Relaxed point defects in Lu3C2 (C2/m)

Each is one defect in a periodic cell, named by the atoms that it adds and removes. Nearby atoms may have rearranged, and its site needn't be the most stable one. Unless it was free, the lattice is the bulk crystal's, which may come from another functional.

O in place of one C atom (C23Lu36O, net moment 9.7 μB), relaxed in r2SCAN:
60
Lattice="0 10.5475 0 -7.1294 -5.2738 -5.7223 3.1679 15.8213 17.195" pbc="T T T"
Lu -6.212 -3.496 -4.263
Lu -6.217 0 -4.272
Lu -6.212 3.496 -4.263
C -5.049 5.274 -2.914
C -5.059 -1.768 -2.82
C -5.059 1.768 -2.82
Lu -4.104 3.537 -1.661
Lu -4.104 7.01 -1.661
Lu -4.124 0 -1.625
O 0 0 0
C 0 3.478 0
C 0 7.069 0
Lu -5.016 1.772 1.644
Lu -1.921 3.525 1.558
Lu -1.921 7.023 1.558
Lu -5.016 8.775 1.644
Lu -1.948 10.548 1.584
Lu -5.021 5.274 1.67
C -4.061 3.514 2.843
C -4.061 7.034 2.843
C -0.983 8.814 2.825
C -4.038 10.548 2.794
C -0.983 12.281 2.825
C -0.994 5.274 2.864
Lu -0.076 7.035 4.162
Lu -0.071 10.548 4.171
Lu -0.076 14.06 4.162
Lu -2.896 5.274 4.283
Lu -2.899 8.789 4.279
Lu -2.899 12.306 4.279
C -1.981 7.046 5.736
C -1.981 10.548 5.736
C -1.981 14.049 5.736
Lu -1.062 8.789 7.193
Lu -1.062 12.306 7.193
Lu -1.066 15.821 7.19
Lu -3.886 7.035 7.311
Lu -3.891 10.548 7.302
Lu -3.886 14.06 7.311
C -2.978 8.814 8.648
C -2.978 12.281 8.648
C 0.099 14.061 8.629
C -2.967 15.821 8.609
C 0.099 17.581 8.629
C 0.076 10.548 8.679
Lu 1.055 12.32 9.828
Lu 1.059 15.821 9.803
Lu 1.055 19.323 9.828
Lu -2.014 10.548 9.889
Lu -2.041 14.072 9.914
Lu -2.041 17.57 9.914
Lu 0.142 14.085 13.134
Lu 0.142 17.558 13.134
Lu 0.162 21.095 13.098
C 1.098 19.327 14.293
C 1.098 22.863 14.293
C 1.087 15.821 14.387
Lu 2.251 17.599 15.736
Lu 2.256 21.095 15.745
Lu 2.251 24.591 15.736
